Relaxed crystal structures

ZnVF4 (I41md), relaxed in r2SCAN:
{"group": "I4_1md", "cell": {"a": 6.708, "c": 6.38}, "sites": [["V", "4a", 0, 0, 0], ["Zn", "4a", 0, 0, 0.5006], ["F", "8b", 0, 0.1962, 0.7446], ["F", "8b", 0, 0.1929, 0.2544]]}

VSbO4 (P-421m), relaxed in r2SCAN:
{"group": "P-42_1m", "cell": {"a": 4.609, "c": 6.209}, "sites": [["V", "2c", 0, 0.5, 0.1211], ["Sb", "2c", 0, 0.5, 0.6318], ["O", "4e", 0.303, 0.803, 0.1273], ["O", "4e", 0.3064, 0.8064, 0.6194]]}

CdVF4 (I41md), relaxed in r2SCAN:
{"group": "I4_1md", "cell": {"a": 6.959, "c": 6.818}, "sites": [["V", "4a", 0, 0, 0], ["Cd", "4a", 0, 0, 0.4984], ["F", "8b", 0, 0.1881, 0.7656], ["F", "8b", 0, 0.1971, 0.2361]]}

CdVF4 (P2/c), relaxed in r2SCAN:
{"group": "P2/c", "cell": {"a": 4.98, "b": 5.933, "c": 5.499, "beta": 92.38}, "sites": [["V", "2e", 0, 0.1449, 0.25], ["Cd", "2f", 0.5, 0.669, 0.25], ["F", "4g", 0.224, 0.8966, 0.4379], ["F", "4g", 0.2576, 0.3815, 0.4066]]}

CdVBr4 (P2/m), relaxed in r2SCAN:
{"group": "P2/m", "cell": {"a": 6.83, "b": 3.909, "c": 6.485, "beta": 90.34}, "sites": [["V", "1a", 0, 0, 0], ["Cd", "1e", 0.5, 0.5, 0], ["Br", "2m", 0.3184, 0, 0.2363], ["Br", "2n", 0.8476, 0.5, 0.2274]]}

GaVF4 (C2/m), relaxed in r2SCAN:
{"group": "C2/m", "cell": {"a": 9.308, "b": 6.87, "c": 4.909, "beta": 89.79}, "sites": [["Ga", "2a", 0, 0, 0], ["Ga", "2b", 0, 0.5, 0], ["V", "4f", 0.25, 0.25, 0.5], ["F", "4i", 0.1444, 0, 0.2861], ["F", "4i", 0.1436, 0.5, 0.399], ["F", "8j", 0.1052, 0.1919, 0.8132]]}

CdVF4 (P21/c), relaxed in r2SCAN:
{"group": "P2_1/c", "cell": {"a": 5.333, "b": 5.303, "c": 5.299, "beta": 88.04}, "sites": [["V", "2a", 0, 0, 0], ["Cd", "2d", 0.5, 0, 0.5], ["F", "4e", 0.3314, 0.3488, 0.36], ["F", "4e", 0.1532, 0.6797, 0.8127]]}
